Relaxed structures: FrRbSe4

In FrRbSe4, a fraction x of the Se atoms was replaced by S. Every composition used one cell of 6 atoms with 4 of these sites, and the atoms and the lattice relaxed.

FrRbSe4 (C2/m), relaxed in PBEsol (our DFT code):
{"group": "C2/m", "cell": {"a": 8.725, "b": 4.369, "c": 10.647, "beta": 99.28}, "sites": [["Fr", "2a", 0, 0, 0], ["Rb", "2c", 0, 0, 0.5], ["Se", "4i", 0.1369, 0.5, 0.7582], ["Se", "4i", 0.1373, 0.5, 0.2818]]}

FrRbSe4 (C2/m), relaxed in SG4 (VASP):
{"group": "C2/m", "cell": {"a": 8.719, "b": 4.34, "c": 10.702, "beta": 99.17}, "sites": [["Fr", "2a", 0, 0, 0], ["Rb", "2c", 0, 0, 0.5], ["Se", "4i", 0.1373, 0.5, 0.7586], ["Se", "4i", 0.1375, 0.5, 0.2806]]}

FrRbSe4 (C2/m), relaxed in r2SCAN (our DFT code) (doubtful: it relaxed to a cell whose proportions differ from the given one's by over 8%):
{"group": "C2/m", "cell": {"a": 8.788, "b": 4.699, "c": 10.542, "beta": 98.7}, "sites": [["Fr", "2a", 0, 0, 0], ["Rb", "2c", 0, 0, 0.5], ["Se", "4i", 0.1324, 0.5, 0.757], ["Se", "4i", 0.1354, 0.5, 0.2848]]}

FrRbSe4 (C2/m), relaxed in HSE06 (our DFT code) (doubtful: it relaxed to a cell whose proportions differ from the given one's by over 8%):
{"group": "C2/m", "cell": {"a": 8.598, "b": 4.792, "c": 10.523, "beta": 95.7}, "sites": [["Fr", "2a", 0, 0, 0], ["Rb", "2c", 0, 0, 0.5], ["Se", "4i", 0.1349, 0.5, 0.7538], ["Se", "4i", 0.1362, 0.5, 0.2776]]}

FrRbSe4 (C2/m), relaxed in HSE12s (our DFT code) (doubtful: it relaxed to a cell whose proportions differ from the given one's by over 8%):
{"group": "C2/m", "cell": {"a": 8.576, "b": 4.798, "c": 10.483, "beta": 95.79}, "sites": [["Fr", "2a", 0, 0, 0], ["Rb", "2c", 0, 0, 0.5], ["Se", "4i", 0.1346, 0.5, 0.754], ["Se", "4i", 0.1359, 0.5, 0.2777]]}

FrRbSe3S (Cm), relaxed in SG4 (VASP):
{"group": "Cm", "cell": {"a": 8.529, "b": 4.387, "c": 10.532, "beta": 98.72}, "sites": [["Fr", "2a", 0.4996, 0.5, 0.0083], ["Rb", "2a", 0.4931, 0.5, 0.4926], ["S", "2a", 0.3766, 0, 0.2427], ["Se", "2a", 0.1359, 0.5, 0.76], ["Se", "2a", 0.1381, 0.5, 0.2782], ["Se", "2a", 0.3568, 0, 0.7182]]}

FrRbSe3S (Cm), relaxed in r2SCAN (our DFT code) (doubtful: it relaxed to a cell whose proportions differ from the given one's by over 8%):
{"group": "Cm", "cell": {"a": 8.596, "b": 4.753, "c": 10.346, "beta": 98.11}, "sites": [["Fr", "2a", 0.0013, 0, 0.0084], ["Rb", "2a", 0.4934, 0.5, 0.4931], ["S", "2a", 0.3788, 0, 0.2436], ["Se", "2a", 0.132, 0.5, 0.7579], ["Se", "2a", 0.1347, 0.5, 0.2825], ["Se", "2a", 0.3598, 0, 0.7145]]}

FrRbSe2S2 (C2/m), relaxed in SG4 (VASP):
{"group": "C2/m", "cell": {"a": 8.254, "b": 4.484, "c": 10.283, "beta": 97.36}, "sites": [["Fr", "2a", 0, 0, 0], ["Rb", "2c", 0, 0, 0.5], ["S", "4i", 0.1257, 0.5, 0.759], ["Se", "4i", 0.142, 0.5, 0.2781]]}

FrRbSe2S2 (C2/m), relaxed in r2SCAN (our DFT code) (doubtful: it relaxed to a cell whose proportions differ from the given one's by over 8%):
{"group": "C2/m", "cell": {"a": 8.3, "b": 4.856, "c": 10.087, "beta": 96.05}, "sites": [["Fr", "2a", 0, 0, 0], ["Rb", "2c", 0, 0, 0.5], ["S", "4i", 0.1246, 0.5, 0.7572], ["Se", "4i", 0.1378, 0.5, 0.2815]]}

FrRbSeS3 (Cm), relaxed in SG4 (VASP):
{"group": "Cm", "cell": {"a": 8.001, "b": 4.632, "c": 9.984, "beta": 96.19}, "sites": [["Fr", "2a", 0.0093, 0, 0.006], ["Rb", "2a", 0.4942, 0.5, 0.4904], ["S", "2a", 0.1288, 0.5, 0.2795], ["S", "2a", 0.1329, 0.5, 0.7599], ["S", "2a", 0.3754, 0, 0.2427], ["Se", "2a", 0.3594, 0, 0.7215]]}

FrRbSeS3 (Cm), relaxed in r2SCAN (our DFT code) (doubtful: it relaxed to a cell whose proportions differ from the given one's by over 8%):
{"group": "Cm", "cell": {"a": 8.004, "b": 4.996, "c": 9.783, "beta": 93.92}, "sites": [["Fr", "2a", 0.0053, 0, 0.0066], ["Rb", "2a", 0.4952, 0.5, 0.4893], ["S", "2a", 0.1262, 0.5, 0.2814], ["S", "2a", 0.1338, 0.5, 0.7575], ["S", "2a", 0.3748, 0, 0.247], ["Se", "2a", 0.3647, 0, 0.7182]]}

FrRbS4 (C2/m), relaxed in PBEsol (our DFT code):
{"group": "C2/m", "cell": {"a": 7.747, "b": 4.703, "c": 9.708, "beta": 94.88}, "sites": [["Fr", "2a", 0, 0, 0], ["Rb", "2c", 0, 0, 0.5], ["S", "4i", 0.1306, 0.5, 0.2814], ["S", "4i", 0.1306, 0.5, 0.756]]}

FrRbS4 (C2/m), relaxed in SG4 (VASP):
{"group": "C2/m", "cell": {"a": 7.661, "b": 4.798, "c": 9.654, "beta": 93.42}, "sites": [["Fr", "2a", 0, 0, 0], ["Rb", "2c", 0, 0, 0.5], ["S", "4i", 0.1293, 0.5, 0.2794], ["S", "4i", 0.1321, 0.5, 0.7559]]}
